Relaxed structures: P63/mmc Ti(10-10) on Pbam PbZrO3(011)

6 cells of Ti(10-10) on 1 of PbZrO3(011), with [1-210] along [100]; the film is strained by +3.3% and +0.4% in the plane and −1.3% along its normal. The learned potential PET-MAD placed the film on the substrate, for up to three pairs of terminations. DFT then relaxed up to 6 Å on each side of the interface, with the rest of the substrate held and the rest of the film rigid, and the same atoms of each slab alone.

The strained slab of P63/mmc Ti(10-10) alone (Ti60), relaxed in r2SCAN+rVV10:
60
Lattice="5.8805 0 0 0 14.369 0 0 0 24" pbc="T T F"
Ti 1.155 2.825 6.703
Ti 4.095 2.825 6.703
Ti 1.155 7.615 6.703
Ti 4.095 7.615 6.703
Ti 1.155 12.405 6.703
Ti 4.095 12.405 6.703
Ti 2.624 0.431 7.477
Ti 5.565 0.431 7.477
Ti 2.624 5.221 7.477
Ti 5.565 5.221 7.477
Ti 2.624 10.01 7.477
Ti 5.565 10.01 7.477
Ti 2.624 2.827 9.084
Ti 5.565 2.827 9.084
Ti 2.624 7.616 9.084
Ti 5.565 7.616 9.084
Ti 2.624 12.406 9.084
Ti 5.565 12.406 9.084
Ti 1.154 0.432 9.894
Ti 4.094 0.432 9.894
Ti 1.154 5.222 9.894
Ti 4.094 5.222 9.894
Ti 1.154 10.012 9.894
Ti 4.094 10.012 9.894
Ti 1.155 2.824 11.589
Ti 4.095 2.824 11.589
Ti 1.155 7.614 11.589
Ti 4.095 7.614 11.589
Ti 1.155 12.404 11.589
Ti 4.095 12.404 11.589
Ti 2.625 0.429 12.403
Ti 5.565 0.429 12.403
Ti 2.625 5.219 12.403
Ti 5.565 5.219 12.403
Ti 2.625 10.009 12.403
Ti 5.565 10.009 12.403
Ti 2.623 2.83 14.109
Ti 5.563 2.83 14.109
Ti 2.623 7.62 14.109
Ti 5.563 7.62 14.109
Ti 2.623 12.41 14.109
Ti 5.563 12.41 14.109
Ti 1.15 0.435 14.885
Ti 4.09 0.435 14.885
Ti 1.15 5.225 14.885
Ti 4.09 5.225 14.885
Ti 1.15 10.015 14.885
Ti 4.09 10.015 14.885
Ti 1.151 2.828 16.464
Ti 4.091 2.828 16.464
Ti 1.151 7.617 16.464
Ti 4.091 7.617 16.464
Ti 1.151 12.407 16.464
Ti 4.091 12.407 16.464
Ti 2.617 0.435 17.219
Ti 5.557 0.435 17.219
Ti 2.617 5.225 17.219
Ti 5.557 5.225 17.219
Ti 2.617 10.015 17.219
Ti 5.557 10.015 17.219
